Relaxed structures: amorphous SiO2/HfO2 with an oxide layer of 75% Nd and 25% Ti

Each slab has the added oxide between SiO2 below and HfO2 above. Learned potentials melted, quenched and relaxed it. DFT then relaxed only its middle, for up to 12 steps.

A slab (Hf24Nd6O109Si24Ti2), relaxed in r2SCAN:
165
Lattice="10.5 0 0 0 10.5 0 0 0 29" pbc="T T F"
O 6.755 5.609 5.142
O 3.919 6.022 5.133
O 9.316 6.219 5.15
O 10.026 8.776 5.149
O 8.464 3.611 5.317
O 1.366 6.71 5.315
O 8.96 0.891 5.531
Si 8.218 5.173 5.716
Si 10.4 7.28 5.717
O 2.693 2.35 5.829
Si 5.292 5.45 5.816
O 5.055 3.831 5.883
O 0.951 0.298 5.997
Si 9.948 10.167 5.999
Si 8.991 2.382 6.236
Si 2.692 6.386 6.167
O 4.995 1.237 6.524
Si 4.161 2.634 6.501
O 0.071 2.704 6.508
Si 1.38 1.749 6.595
O 3.12 7.67 7.061
O 5.299 9.043 7.135
O 5.401 6.365 7.183
O 2.547 5.173 7.26
O 8.339 5.241 7.335
O 10.437 7.407 7.348
O 9.418 9.768 7.497
Si 5.199 0.071 7.65
O 8.08 2.36 7.59
Si 4.609 7.704 7.718
O 3.86 3.095 8.023
O 1.715 1.569 8.158
Si 9.597 8.398 8.347
O 6.625 0.3 8.358
O 3.906 0.121 8.628
Si 3.162 4.442 8.588
O 8.208 7.57 8.616
Si 8.342 5.941 8.776
Si 7.518 1.542 8.871
Si 2.52 0.67 9.236
O 4.948 7.588 9.281
O 1.739 4.268 9.399
O 4.241 5.146 9.602
O 9.732 5.549 9.557
O 6.952 5.579 9.557
O 8.787 1.02 9.756
O 6.607 2.479 9.844
O 10.284 8.418 9.786
O 1.775 9.874 9.794
Si 5.488 6.182 9.926
Si 0.364 4.562 10.211
O 2.525 1.668 10.513
O 9.991 3.23 10.478
O 2.233 7.383 10.648
Si 1.189 8.577 10.575
Si 9.3 1.875 11.042
Si 6.386 2.414 11.484
O 5.553 6.596 11.497
O 0.941 5.057 11.682
O 0.067 1.162 11.789
O 5.207 1.328 11.846
Si 1.659 1.479 11.855
O 7.988 2.071 11.987
O 0.761 8.895 12.139
O 5.986 3.756 12.26
Nd 3.324 6.547 12.446
O 2.365 0.313 12.735
O 2.001 2.817 12.695
Ti 6.894 6.654 12.937
Si 1.276 4.214 13.064
O 8.204 5.35 13.185
Si 1.728 9.39 13.349
O 7.707 8.041 13.509
Ti 4.383 1.405 13.583
O 2.997 8.422 13.614
O 10.335 3.81 13.7
O 2.196 5.16 13.955
O 5.598 6.212 14.148
O 6.098 1.2 14.227
Si 9.372 5.008 14.255
Nd 6.373 3.705 14.545
O 4.147 2.925 14.598
O 0.941 9.472 14.76
O 3.561 0.512 14.943
O 10.236 6.189 14.896
O 8.563 4.238 15.433
Nd 9.31 8.388 15.351
O 5.445 8.984 15.814
Hf 6.475 0.295 15.933
O 8.448 10.444 15.898
Hf 5.468 6.952 16.131
O 1.489 3.121 16.187
O 3.421 6.833 16.234
Nd 3.019 9.151 16.198
Hf 3.22 2.118 16.344
Nd 9.681 2.073 16.428
O 7.23 2.288 16.421
O 7.621 7.07 16.361
Nd 1.511 5.463 16.528
O 6.092 4.962 16.579
O 5.023 1.066 17.134
O 2.215 0.589 17.236
Hf 7.966 5.273 17.175
O 0.024 7.446 17.44
O 4.043 3.397 17.723
O 9.874 4.296 17.684
O 10.261 0.622 18.148
O 5.287 7.427 18.13
Hf 6.045 2.505 18.227
O 7.486 3.9 18.75
O 7.288 1.066 18.848
O 2.604 8.933 18.802
O 8.196 6.319 18.989
Hf 1.598 0.273 19.068
O 2.735 5.62 19.058
Hf 9.864 7.568 19.261
O 8.199 8.897 19.326
Hf 3.695 7.371 19.504
Hf 8.885 0.359 19.608
O 2.188 2.131 19.591
Hf 3.37 3.684 19.627
Hf 9.276 4.119 19.614
Hf 6.61 7.594 19.661
O 5.073 2.619 20.013
O 0.118 9.409 20.045
O 9.878 2.282 20.075
O 10.435 5.78 20.092
O 5.221 8.926 20.136
O 5.279 6.03 20.164
O 3.801 0.54 21.711
O 9.051 0.545 21.709
O 3.805 4.041 21.712
O 9.054 4.046 21.71
O 3.807 7.546 21.714
O 9.058 7.538 21.712
O 1.076 0.54 21.905
O 6.326 0.541 21.908
O 1.08 4.041 21.907
O 6.33 4.042 21.906
O 1.085 7.54 21.905
O 6.332 7.539 21.907
Hf 5.211 2.292 22.195
Hf 10.462 2.291 22.192
Hf 5.215 5.79 22.196
Hf 10.464 5.791 22.196
Hf 5.213 9.289 22.196
Hf 10.465 9.289 22.192
Hf 2.547 0.539 23.294
Hf 7.796 0.541 23.293
Hf 2.547 4.038 23.295
Hf 7.799 4.041 23.295
Hf 2.551 7.539 23.297
Hf 7.801 7.54 23.296
O 1.398 2.288 23.721
O 3.839 2.29 23.664
O 6.649 2.292 23.723
O 9.089 2.293 23.661
O 1.401 5.791 23.725
O 3.842 5.788 23.665
O 6.652 5.79 23.724
O 9.093 5.79 23.667
O 1.4 9.288 23.721
O 3.842 9.291 23.669
O 6.651 9.289 23.722
O 9.091 9.293 23.66

A slab (Hf24Nd6O109Si24Ti2), relaxed in r2SCAN:
165
Lattice="10.5 0 0 0 10.5 0 0 0 29" pbc="T T F"
O 10.09 9.16 5.049
O 9.346 1.275 5.133
O 10.116 6.56 5.119
O 9.196 4.045 5.265
O 2.081 8.043 5.359
Si 0.441 7.893 5.631
O 7.469 5.895 5.799
Si 9.2 10.285 5.825
Si 9.087 5.543 5.91
O 4.703 9.292 5.949
O 7.614 9.796 5.921
O 5.853 1.203 6.115
Si 9.341 2.633 6.054
O 4.55 5.86 6.106
Si 3.198 8.731 6.431
Si 6.062 10.117 6.461
O 5.995 3.833 6.576
Si 6.083 5.442 6.573
O 8.076 2.392 7.034
O 0.166 2.857 6.956
O 2.293 9.936 7.025
Si 6.465 2.39 7.059
O 10.027 10.475 7.23
Si 3.392 6.002 7.307
O 0.282 7.858 7.272
O 1.754 5.787 7.374
O 9.614 5.577 7.487
O 3.493 7.612 7.584
Si 1.002 10.329 7.925
O 6.267 6.156 8.016
Si 0.398 6.431 8.083
O 6.15 9.936 8.077
O 3.85 4.76 8.277
O 1.461 1.271 8.506
Si 0.568 2.601 8.498
O 6.029 2.026 8.576
O 1.41 3.835 9.084
Si 6.423 0.567 9.213
O 1.05 9.455 9.283
O 9.831 2.224 9.434
Si 6.887 6.213 9.517
O 7.993 0.333 9.552
Si 2.897 4.328 9.582
O 0.077 6.688 9.634
O 7.76 4.898 9.823
O 7.964 7.423 9.761
O 2.634 5.804 10.264
Si 8.8 1.449 10.409
O 5.542 0.407 10.54
Si 9.363 7.272 10.586
O 7.653 2.542 10.71
O 3.386 3.296 10.68
O 5.729 6.289 10.669
Si 0.887 9.306 10.852
O 9.831 8.8 11.039
Si 8.212 3.997 11.078
O 9.775 4.022 11.412
O 1.823 8.096 11.376
Si 2.414 6.621 11.604
O 9.379 0.968 11.793
O 1.253 10.445 11.917
O 9.307 6.508 11.974
Si 5.38 0.795 12.098
Nd 2.223 2.106 12.23
Si 5.307 6.473 12.221
O 3.808 7.067 12.303
O 5.594 2.381 12.424
O 3.858 0.514 12.48
O 7.469 4.349 12.483
O 1.534 5.888 12.732
Ti 10.354 5.079 12.843
O 6.19 7.607 12.935
O 6.442 10.307 12.903
O 5.15 5.043 13.05
Si 6.156 3.702 13.163
Nd 9.253 9.834 13.273
O 0.721 3.461 13.489
Nd 2.696 9.348 13.638
Si 6.209 8.967 13.873
O 0.494 8.579 14.375
O 9.981 5.687 14.504
O 2.425 1.658 14.642
O 6.319 3.344 14.711
O 7.602 8.856 14.664
O 4.823 9.153 14.659
O 10.242 0.631 14.921
Hf 0.495 2.45 15.235
O 3 7.154 15.166
Hf 1.003 6.679 15.349
O 7.052 5.601 15.507
O 9.249 3.209 15.722
Nd 4.724 5.228 15.799
O 2.365 9.821 15.895
Ti 7.645 3.982 16.012
Hf 0.215 9.676 16.328
O 1.638 5.155 16.589
Nd 7.838 7.422 16.609
Hf 3.934 8.447 16.572
Hf 3.099 1.256 16.689
O 5.51 7.345 16.69
O 4.175 2.919 16.781
O 0.078 7.7 16.754
O 1.291 2.103 17.054
O 8.831 9.707 17.163
O 6.717 3.258 17.372
O 4.475 10.222 17.396
O 8.472 5.033 17.889
O 4.233 5.207 17.997
O 2.726 7.536 18.019
O 1.088 10.149 18.105
Hf 2.277 5.53 18.402
Hf 4.652 3.317 18.77
O 8.244 7.647 18.846
O 3.332 1.581 18.879
O 8.996 1.358 18.985
Hf 7.886 3.074 19.031
Hf 8.362 9.892 19.104
O 5.992 1.713 19.212
O 0.565 6.572 19.184
Hf 1.367 8.55 19.26
Hf 4.783 0.136 19.387
Nd 0.905 1.865 19.414
Hf 9.129 6.006 19.455
O 2.752 3.981 19.676
O 9.757 3.922 19.836
O 6.462 9.551 19.762
O 6.409 4.111 19.875
O 10.048 9.262 19.932
O 3.042 9.407 19.913
O 1.208 0.258 21.497
O 4.72 0.253 21.502
O 8.22 0.258 21.499
O 1.203 5.506 21.494
O 4.719 5.503 21.496
O 8.207 5.508 21.497
O 1.209 2.982 21.688
O 4.712 2.977 21.686
O 8.209 2.981 21.69
O 1.214 8.232 21.684
O 4.716 8.23 21.689
O 8.215 8.231 21.694
Hf 2.96 4.096 21.975
Hf 6.46 4.1 21.98
Hf 9.958 4.101 21.978
Hf 2.965 9.348 21.981
Hf 6.467 9.348 21.983
Hf 9.964 9.352 21.981
Hf 1.209 1.516 23.079
Hf 4.713 1.515 23.081
Hf 8.212 1.515 23.081
Hf 1.211 6.766 23.074
Hf 4.714 6.762 23.078
Hf 8.213 6.763 23.082
O 2.962 0.224 23.448
O 2.961 5.473 23.44
O 9.958 5.474 23.45
O 6.468 0.225 23.452
O 9.965 0.224 23.455
O 2.961 2.664 23.506
O 6.458 2.666 23.509
O 9.959 2.667 23.508
O 6.462 5.473 23.454
O 2.962 7.913 23.506
O 6.462 7.915 23.511
O 9.967 7.916 23.508

A slab (Hf24Nd6O109Si24Ti2), relaxed in r2SCAN:
165
Lattice="10.5 0 0 0 10.5 0 0 0 29" pbc="T T F"
O 8.869 8.301 5.16
O 10.175 5.834 5.282
O 0.759 0.532 5.418
O 6.502 7.397 5.408
O 6.655 10.052 5.411
O 6.299 2.237 5.547
O 0.396 3.266 5.463
O 8.28 4 5.562
O 0.887 8.255 5.722
Si 10.03 7.358 5.848
Si 7.415 8.677 5.805
Si 9.808 4.388 5.956
O 5.803 4.938 5.96
Si 6.811 3.659 6.154
Si 0.844 1.93 6.269
Si 6.358 0.833 6.392
Si 0.954 9.727 6.404
Si 6.037 6.415 6.603
O 2.39 1.992 6.832
O 4.859 0.7 7.108
O 2.43 9.941 7.072
O 4.779 7.23 7.245
O 7.738 0.859 7.29
O 9.678 7.114 7.412
O 7.6 8.695 7.447
O 10.159 9.803 7.426
Si 3.263 0.778 7.542
O 10.222 1.77 7.468
O 9.866 4.404 7.571
O 6.827 3.411 7.75
O 7.197 6.24 7.762
Si 9.21 0.554 7.937
Si 8.287 7.394 8.18
O 1.646 3.824 8.255
O 2.878 5.903 8.312
O 4.265 3.652 8.569
Si 3.914 7.117 8.588
Si 0.247 4.279 8.903
Si 5.782 3.236 8.976
Si 2.926 4.433 8.974
O 3.101 0.688 9.141
O 3.131 8.44 9.088
O 9.033 0.424 9.524
O 5.824 1.72 9.525
O 0.199 5.77 9.569
O 8.67 7.53 9.739
O 4.875 6.756 9.888
Si 3.353 9.788 9.969
O 0.255 3.301 10.246
O 6.203 4.19 10.217
O 4.954 9.833 10.293
Si 9.564 6.413 10.527
O 2.649 4.365 10.585
O 8.25 2.608 10.718
Si 5.622 0.717 10.791
O 8.512 5.203 10.775
Si 8.515 1.03 10.926
Si 7.546 3.985 11.134
O 2.503 9.888 11.318
O 7.092 0.362 11.389
Si 1.395 3.622 11.393
Si 5.17 6.754 11.465
O 4.683 1.399 11.92
O 10.316 6.939 11.873
O 9.556 0.721 12.097
O 6.147 7.779 12.101
O 2.128 2.439 12.189
O 4.465 5.687 12.346
O 0.721 4.585 12.523
O 6.926 3.872 12.616
Hf 2.84 0.599 12.87
Nd 4.586 3.496 13.032
Si 10.317 5.817 13.094
O 8.763 5.641 13.303
Ti 9.889 0.165 13.808
O 4.023 9.806 13.881
O 1.206 0.354 14.116
Nd 6.552 8.737 14.207
Ti 7.448 4.781 14.301
O 9.059 9.162 14.326
O 3.655 1.862 14.568
O 0.461 6.149 14.584
O 6.846 6.45 14.939
O 9.384 1.375 15.041
O 5.808 3.725 14.994
O 8.608 3.974 15.261
O 2.963 5.682 15.283
Si 1.4 5.304 15.642
O 5.969 0.147 15.731
Hf 3.939 0.155 15.685
O 1.419 3.702 15.747
O 5.063 8.073 15.99
Hf 0.634 1.711 16.125
O 2.523 9.039 16.217
Nd 7.46 2.45 16.453
Hf 3.39 7.262 16.506
O 7.478 8.533 16.472
Nd 3.949 3.546 16.631
Nd 9.712 8.398 16.616
O 2.502 1.236 16.896
Hf 6.631 6.652 16.906
O 0.365 10.344 16.998
O 1.229 6.104 17.104
O 7.018 4.708 17.354
O 4.609 5.835 17.501
O 7.984 0.343 17.625
O 5.415 2.097 17.607
Hf 6.289 9.749 17.595
O 10.339 2.488 17.673
O 8.514 6.657 17.868
O 4.287 10.216 17.859
Hf 2.008 9.78 18.084
O 3.019 7.797 18.529
O 5.924 7.944 18.577
O 0.553 8.385 18.687
O 3.271 2.981 18.916
O 8.126 3.031 18.94
Hf 8.086 5.035 19.016
Hf 4.424 1.374 19.204
Hf 1.141 6.595 19.212
Hf 8.264 1.17 19.394
Hf 4.622 6.646 19.387
Nd 1.101 2.7 19.491
O 6.321 0.356 19.728
O 10.134 5.257 19.734
O 2.672 0.378 19.752
O 10.012 0.555 19.899
O 6.295 5.493 19.861
O 2.81 5.611 19.861
O 4.614 1.548 21.473
O 1.111 1.553 21.474
O 8.119 1.552 21.477
O 1.114 6.804 21.486
O 4.616 6.799 21.482
O 8.122 6.801 21.481
O 1.117 4.277 21.681
O 4.614 4.272 21.671
O 8.119 4.275 21.676
O 1.118 9.524 21.674
O 4.619 9.521 21.668
O 8.122 9.524 21.671
Hf 2.869 0.139 21.953
Hf 6.37 0.139 21.957
Hf 9.87 0.143 21.959
Hf 2.867 5.39 21.969
Hf 6.366 5.39 21.962
Hf 9.868 5.393 21.97
Hf 1.116 2.801 23.064
Hf 4.615 2.801 23.059
Hf 8.117 2.804 23.063
Hf 1.119 8.057 23.069
Hf 4.62 8.055 23.063
Hf 8.121 8.055 23.064
O 2.864 1.508 23.424
O 6.366 1.508 23.429
O 9.866 1.51 23.434
O 2.869 6.762 23.44
O 6.372 6.759 23.434
O 9.868 6.763 23.444
O 2.868 3.95 23.496
O 6.363 3.95 23.486
O 9.866 3.952 23.496
O 2.872 9.204 23.487
O 6.37 9.202 23.485
O 9.87 9.206 23.491

A slab (Hf24Nd6O109Si24Ti2), relaxed in r2SCAN:
165
Lattice="10.5 0 0 0 10.5 0 0 0 29" pbc="T T F"
O 4.819 0.511 5.188
O 5.513 8.206 5.34
O 2.461 5.691 5.351
O 10.147 10.12 5.428
O 2.208 0.648 5.516
O 3.628 3.132 5.542
O 5.112 5.533 5.528
O 7.657 6.452 5.493
O 1.726 8.403 5.455
O 7.354 10.024 5.455
O 10.402 6.494 5.721
Si 5.764 9.775 5.783
Si 3.611 1.467 5.864
Si 6.106 6.777 5.931
Si 1.202 9.896 5.934
Si 3.704 4.766 5.954
Si 1.471 6.856 5.989
Si 8.765 9.824 6.272
Si 8.962 6.721 6.463
O 8.879 8.307 6.868
O 5.441 9.821 7.39
O 8.666 0.412 7.462
O 3.866 1.414 7.465
O 6.324 6.992 7.537
O 1.096 9.805 7.538
O 8.414 3.063 7.61
O 3.632 4.993 7.575
O 1.766 6.825 7.598
O 8.94 5.704 7.743
Si 5.03 0.634 8.281
O 6.371 1.542 8.332
Si 7.987 1.631 8.259
Si 3.048 6.274 8.419
Si 8.961 4.293 8.54
O 4.09 7.516 8.618
O 0.04 3.918 8.9
Si 5.668 7.341 8.955
Si 0.803 10.237 9.06
O 0.905 1.376 9.278
O 9.901 9.589 9.604
O 4.44 0.31 9.709
O 6.355 8.599 9.717
O 8.512 1.555 9.775
Si 0.801 2.865 9.921
O 2.53 5.858 9.883
O 1.938 9.493 9.917
O 5.851 6.045 9.981
O 8.272 4.16 10.056
O 2.213 3.439 10.5
Si 8.636 2.732 10.863
Si 9.646 8.914 11.079
O 10.252 2.845 11.217
Si 2.631 4.896 11.168
O 9.756 7.34 11.229
Si 4.449 0.652 11.296
Si 6.547 8.95 11.31
Si 1.985 9.456 11.539
Si 5.585 6.068 11.58
O 8.114 9.336 11.574
O 4.788 2.153 11.653
O 4.122 5.343 11.849
O 3.005 0.187 11.904
O 5.663 10.176 11.858
O 5.911 7.604 12.036
O 0.347 9.738 11.986
O 2.506 8.061 12.056
O 7.912 2.361 12.207
O 1.691 5.12 12.467
Nd 9.801 5.569 12.641
O 6.519 5.257 12.687
Nd 5.976 2.829 13.412
Nd 9.641 0.995 13.724
O 1.569 1.696 13.788
Nd 2.798 6.936 13.918
O 9.588 3.635 14.063
Si 6.609 5.95 14.298
O 0.442 6.641 14.269
O 8.109 6.565 14.304
O 9.19 9.477 14.54
O 2.883 9.772 14.451
Si 2.79 0.939 14.564
O 4.257 1.668 14.603
O 5.277 6.77 14.697
O 7.545 1.936 14.956
Nd 1.354 3.71 15.052
O 6.395 4.607 15.219
Hf 9.612 7.781 15.317
O 3.183 5.119 15.419
Ti 8.781 3.197 15.773
O 10.129 1.928 16.002
O 2.199 1 16.137
O 0.802 8.626 16.214
O 10.088 4.578 16.386
Hf 2.724 9.356 16.398
Hf 4.78 5.427 16.607
Nd 5.84 1.551 16.779
O 4.516 10.099 16.887
O 3.687 7.553 17.026
O 7.643 3.18 17.297
O 4.647 3.459 17.294
O 9.071 7.446 17.253
O 1.856 3.328 17.528
O 6.316 6.794 17.547
O 6.954 10.056 17.591
Hf 0.748 1.43 17.752
Hf 5.499 8.622 17.894
O 1.206 6.656 17.954
O 1.882 10.092 18.097
O 9.832 0.011 18.203
Hf 0.397 4.779 18.195
Hf 0.183 8.526 18.25
O 4.057 5.377 18.603
O 10.049 2.844 18.709
Hf 3.339 3.406 18.932
O 4.277 1.453 19.043
Hf 7.904 6.773 19.013
Hf 2.828 6.888 19.146
Hf 8.146 3.417 19.218
O 9.285 5.278 19.171
Hf 8.106 10.176 19.199
O 4.03 8.795 19.305
Ti 3.198 0.067 19.426
O 1.816 1.538 19.612
O 7.286 1.547 19.61
O 9.19 8.396 19.554
O 6.724 8.511 19.622
O 1.861 4.919 19.693
O 6.895 5.008 19.675
O 1.503 8.375 19.772
O 2.885 3.275 21.308
O 8.138 3.276 21.326
O 2.88 6.774 21.307
O 8.133 6.779 21.325
O 2.886 10.288 21.309
O 8.142 10.285 21.326
O 0.355 3.276 21.512
O 5.612 3.278 21.518
O 0.353 6.775 21.509
O 5.607 6.779 21.512
O 0.358 10.277 21.514
O 5.613 10.28 21.517
Hf 1.473 1.528 21.794
Hf 6.727 1.529 21.811
Hf 1.469 5.026 21.792
Hf 6.723 5.028 21.808
Hf 1.467 8.526 21.79
Hf 6.722 8.529 21.809
Hf 4.132 3.277 22.899
Hf 9.389 3.273 22.909
Hf 4.131 6.777 22.896
Hf 9.387 6.774 22.908
Hf 4.135 10.281 22.897
Hf 9.392 10.276 22.909
O 0.039 1.525 23.329
O 2.841 1.532 23.27
O 5.282 1.528 23.331
O 8.096 1.528 23.288
O 0.034 5.024 23.326
O 2.838 5.029 23.265
O 5.278 5.03 23.326
O 8.091 5.027 23.282
O 0.035 8.522 23.324
O 2.838 8.53 23.259
O 5.277 8.528 23.328
O 8.092 8.528 23.282

A slab (Hf24Nd6O109Si24Ti2), relaxed in r2SCAN:
165
Lattice="10.5 0 0 0 10.5 0 0 0 29" pbc="T T F"
O 3.032 5.545 5.115
O 1.016 7.548 5.149
O 3.666 2.724 5.191
O 10.329 9.98 5.34
O 8.821 7.913 5.416
O 6.169 8.656 5.54
O 4.324 0.111 5.576
O 1.853 0.997 5.723
O 9.912 2.078 5.836
O 6.963 6.157 5.779
Si 2.386 6.914 5.796
O 3.54 8.05 5.777
Si 10.304 8.427 5.818
Si 3.625 4.202 5.881
Si 3.38 1.358 6.043
Si 7.364 7.682 6.083
Si 4.714 9.126 6.121
Si 0.332 0.782 6.158
O 5.187 4.408 6.248
O 7.902 3.769 6.268
O 10.488 4.592 6.56
Si 6.7 4.818 6.625
Si 9.413 3.357 6.703
O 2.556 3.998 7.104
O 1.871 6.428 7.28
O 10.494 8.426 7.448
Si 1.29 4.928 7.516
O 3.558 1.579 7.65
O 7.48 7.823 7.683
O 4.841 9.188 7.722
O 0.295 0.471 7.762
O 6.757 5.049 8.237
O 9.469 2.91 8.264
Si 10.331 9.633 8.537
O 8.738 9.982 8.632
O 4.723 3.605 8.864
Si 7.853 8.685 8.972
Si 4.025 2.098 9.072
O 1 4.696 9.065
Si 5.088 9.78 9.226
O 5.101 0.884 9.427
Si 6.176 4.075 9.397
O 7.223 2.827 9.602
Si 8.811 3.271 9.696
O 6.533 9.202 9.722
O 8.741 7.857 10.017
O 0.385 9.215 9.992
O 2.814 2.13 10.082
O 8.688 4.829 10.239
O 4.238 9.14 10.44
O 6.177 4.845 10.83
O 9.527 2.389 10.873
Si 10.078 8.032 10.93
O 2.798 7.018 10.979
Nd 1.678 5.06 11.127
Nd 1.259 1.136 11.31
O 0.096 6.606 11.312
Si 7.625 5.426 11.383
Si 3.128 8.485 11.464
O 7.378 6.891 11.922
O 2.124 9.657 11.871
O 7.633 0.324 12.079
Nd 6.439 8.895 12.349
O 1.859 2.96 12.444
O 9.892 8.746 12.402
Hf 8.409 1.923 12.59
O 8.198 4.616 12.724
O 3.986 8.293 12.927
O 10.006 1.465 13.629
O 0.128 4.589 13.628
O 1.534 7.488 13.762
Si 10.481 8.027 13.754
Si 9.197 5.183 13.933
O 7.041 2.447 14.027
O 9.427 6.8 14.249
Si 3.04 7.952 14.236
Hf 1.263 3.046 14.301
O 6.468 9.431 14.469
O 1.778 1.049 14.923
O 10.327 9.122 14.928
O 4.432 0.944 14.999
O 5.912 4.808 15.115
O 3.819 6.813 15.066
Si 7.029 3.627 15.164
O 2.592 3.97 15.239
O 8.46 4.464 15.21
O 2.873 9.189 15.262
Hf 6.367 0.53 15.516
Si 3.089 0.309 15.552
Hf 10.225 0.633 15.635
O 8.364 0.352 15.992
Ti 5.187 6.177 16.07
O 10.453 2.626 16.183
O 6.713 2.676 16.442
O 6.52 7.279 16.665
Nd 9.231 8.101 16.802
O 2.946 0.229 17.174
O 5.695 10.325 17.269
Nd 2.434 3.828 17.434
O 0.356 10.196 17.442
O 0.859 7.516 17.482
O 4.525 5.357 17.593
O 0.427 5.004 17.681
O 7.808 4.535 17.928
O 4.123 8.097 17.948
Hf 2.208 8.855 17.94
Hf 9.674 3.466 17.961
O 4.213 2.679 18.06
Ti 6.033 8.586 18.058
O 7.785 9.167 18.11
Hf 5.988 3.443 18.248
O 9.069 1.669 18.691
O 0.955 2.529 18.759
O 9.254 7.061 18.964
Nd 4.275 0.722 19.064
Hf 7.704 0.307 19.339
Hf 0.418 0.705 19.266
O 6.41 1.883 19.283
Hf 0.635 6.217 19.251
Hf 7.729 5.891 19.426
Hf 4.065 6.389 19.406
O 6.085 7.158 19.353
O 2.31 7.459 19.547
O 2.519 4.963 19.631
O 2.175 10.088 19.628
O 9.492 4.623 19.848
O 5.892 4.688 19.849
O 5.942 9.751 19.811
O 9.455 9.953 19.933
O 0.663 0.622 21.467
O 4.17 0.624 21.462
O 7.673 0.618 21.471
O 0.66 5.869 21.467
O 4.169 5.869 21.463
O 7.665 5.868 21.467
O 4.172 8.599 21.647
O 0.664 3.345 21.655
O 4.167 3.347 21.656
O 7.664 3.34 21.656
O 0.668 8.597 21.658
O 7.674 8.594 21.658
Hf 2.414 4.465 21.949
Hf 9.413 4.464 21.949
Hf 2.421 9.716 21.945
Hf 5.924 9.716 21.945
Hf 5.918 4.465 21.95
Hf 9.421 9.717 21.956
Hf 0.666 1.88 23.048
Hf 4.168 1.882 23.045
Hf 0.665 7.131 23.047
Hf 4.168 7.134 23.04
Hf 7.667 7.129 23.049
Hf 7.666 1.88 23.051
O 2.422 0.592 23.412
O 5.918 0.593 23.414
O 9.421 0.591 23.428
O 2.416 5.844 23.413
O 5.918 5.843 23.419
O 9.415 5.84 23.419
O 2.415 3.033 23.476
O 5.916 3.034 23.48
O 9.414 3.032 23.476
O 2.421 8.283 23.47
O 5.916 8.284 23.47
O 9.418 8.282 23.483
